Relaxed crystal structures

BaAg4Al (P-6m2), relaxed in r2SCAN:
{"group": "P-6m2", "cell": {"a": 5.971, "c": 4.367}, "sites": [["Ba", "1a", 0, 0, 0], ["Ag", "1c", "1/3", "2/3", 0], ["Ag", "3k", 0.5034, 0.4966, 0.5], ["Al", "1e", "2/3", "1/3", 0]]}

BaAg9 (P-31m), relaxed in r2SCAN:
{"group": "P-31m", "cell": {"a": 4.947, "c": 10.64}, "sites": [["Ba", "1a", 0, 0, 0], ["Ag", "6k", 0.3402, 0, 0.2726], ["Ag", "1b", 0, 0, 0.5], ["Ag", "2d", "1/3", "2/3", 0.5]]}

BaAg8 (Cmmm), relaxed in r2SCAN:
{"group": "Cmmm", "cell": {"a": 4.044, "b": 23.787, "c": 4.042}, "sites": [["Ba", "2a", 0, 0, 0], ["Ag", "4j", 0, 0.1173, 0.5], ["Ag", "4i", 0, 0.3826, 0], ["Ag", "4i", 0, 0.2062, 0], ["Ag", "4j", 0, 0.2941, 0.5]]}

BaAg4Al4 (I422), relaxed in r2SCAN:
{"group": "I422", "cell": {"a": 9.029, "c": 4.785}, "sites": [["Ba", "2a", 0, 0, 0], ["Al", "8j", 0.1058, 0.6058, 0.25], ["Ag", "8j", 0.313, 0.813, 0.25]]}

BaAg8 (I4/m), relaxed in r2SCAN:
{"group": "I4/m", "cell": {"a": 9.293, "c": 4.855}, "sites": [["Ba", "2a", 0, 0, 0], ["Ag", "8h", 0.2193, 0.3276, 0], ["Ag", "8h", 0.9059, 0.3926, 0]]}

BaAg8 (Imm2), relaxed in r2SCAN:
{"group": "Imm2", "cell": {"a": 4.704, "b": 10.345, "c": 8.352}, "sites": [["Ba", "2a", 0, 0, 0], ["Ag", "2a", 0, 0, 0.411], ["Ag", "2b", 0, 0.5, 0.178], ["Ag", "4d", 0, 0.2005, 0.6264], ["Ag", "4d", 0, 0.2563, 0.2939], ["Ag", "4d", 0, 0.3445, 0.9128]]}

BaAg8 (Imm2), relaxed in PBEsol:
{"group": "Imm2", "cell": {"a": 4.635, "b": 10.277, "c": 8.233}, "sites": [["Ba", "2a", 0, 0, 0], ["Ag", "2a", 0, 0, 0.4068], ["Ag", "2b", 0, 0.5, 0.1806], ["Ag", "4d", 0, 0.195, 0.6293], ["Ag", "4d", 0, 0.2558, 0.2943], ["Ag", "4d", 0, 0.3438, 0.9161]]}

BaAg6Al2 (C2/m), relaxed in r2SCAN:
{"group": "I2/m", "cell": {"a": 10.981, "b": 4.477, "c": 7.971, "beta": 96.6}, "sites": [["Ba", "2a", 0, 0, 0], ["Ag", "4i", 0.2442, 0, 0.3575], ["Ag", "4i", 0.6736, 0, 0.2516], ["Al", "4i", 0.8978, 0, 0.4023], ["Ag", "4i", 0.4224, 0, 0.1282]]}

BaAg7Al (Imm2), relaxed in r2SCAN:
{"group": "Imm2", "cell": {"a": 4.651, "b": 10.178, "c": 8.486}, "sites": [["Ba", "2a", 0, 0, 0], ["Al", "2a", 0, 0, 0.4211], ["Ag", "2b", 0, 0.5, 0.1776], ["Ag", "4d", 0, 0.1844, 0.6332], ["Ag", "4d", 0, 0.2531, 0.3015], ["Ag", "4d", 0, 0.3607, 0.8954]]}

BaAg8 (P4/mbm), relaxed in r2SCAN:
{"group": "P4/mbm", "cell": {"a": 13.129, "c": 4.688}, "sites": [["Ba", "4g", 0.3238, 0.8238, 0], ["Ag", "2a", 0, 0, 0], ["Ag", "4g", 0.0881, 0.5881, 0], ["Ag", "8i", 0.307, 0.5566, 0], ["Ag", "2c", 0, 0.5, 0.5], ["Ag", "8j", 0.2051, 0.5541, 0.5], ["Ag", "8j", 0.4174, 0.6284, 0.5]]}

BaAg9 (C2/m), relaxed in PBEsol:
{"group": "C2/m", "cell": {"a": 12.964, "b": 4.676, "c": 7.813, "beta": 111.64}, "sites": [["Ba", "2a", 0, 0, 0], ["Ag", "2d", 0, 0.5, 0.5], ["Ag", "4i", 0.115, 0, 0.5162], ["Ag", "4i", 0.2552, 0, 0.9189], ["Ag", "4i", 0.2696, 0, 0.2842], ["Ag", "4i", 0.3467, 0, 0.6618]]}

BaAg8 (Cmcm), relaxed in PBEsol:
{"group": "Cmcm", "cell": {"a": 4.621, "b": 13.202, "c": 12.763}, "sites": [["Ba", "4c", 0, 0.4317, 0.25], ["Ag", "4a", 0, 0, 0], ["Ag", "4c", 0, 0.6943, 0.25], ["Ag", "8f", 0, 0.8065, 0.0733], ["Ag", "8f", 0, 0.1739, 0.1394], ["Ag", "8f", 0, 0.3953, 0.9686]]}

BaAg9 (C2/m), relaxed in PBEsol:
{"group": "C2/m", "cell": {"a": 13.059, "b": 4.628, "c": 15.128, "beta": 110.67}, "sites": [["Ba", "4i", 0.6713, 0, 0.2301], ["Ag", "2a", 0, 0, 0], ["Ag", "2c", 0, 0, 0.5], ["Ag", "4i", 0.3976, 0, 0.2285], ["Ag", "4i", 0.2209, 0, 0.0696], ["Ag", "4i", 0.874, 0, 0.1227], ["Ag", "4i", 0.5949, 0, 0.974], ["Ag", "4i", 0.9832, 0, 0.3163], ["Ag", "4i", 0.8056, 0, 0.5285], ["Ag", "4i", 0.5741, 0, 0.4111], ["Ag", "4i", 0.3582, 0, 0.396]]}

BaAg8 (Cmcm), relaxed in r2SCAN:
{"group": "Cmcm", "cell": {"a": 4.674, "b": 13.362, "c": 12.944}, "sites": [["Ba", "4c", 0, 0.4322, 0.25], ["Ag", "4a", 0, 0, 0], ["Ag", "4c", 0, 0.6981, 0.25], ["Ag", "8f", 0, 0.8063, 0.0718], ["Ag", "8f", 0, 0.171, 0.1405], ["Ag", "8f", 0, 0.3958, 0.968]]}
